Relaxed crystal structures

Mg2Al2Se4S (P-3m1), relaxed in r2SCAN+rVV10:
{"group": "P-3m1", "cell": {"a": 3.826, "c": 15.905}, "sites": [["Mg", "2d", "1/3", "2/3", 0.093], ["Al", "2d", "1/3", "2/3", 0.6732], ["Se", "2d", "1/3", "2/3", 0.3943], ["Se", "2d", "1/3", "2/3", 0.8166], ["S", "1a", 0, 0, 0]]}

Cu2MgSiSe4 (I-4), relaxed in r2SCAN+rVV10:
{"group": "I-4", "cell": {"a": 5.571, "c": 11.176}, "sites": [["Cu", "2a", 0, 0, 0], ["Si", "2b", 0, 0, 0.5], ["Cu", "2c", 0, 0.5, 0.25], ["Mg", "2d", 0, 0.5, 0.75], ["Se", "8g", 0.2489, 0.2716, 0.1173]]}
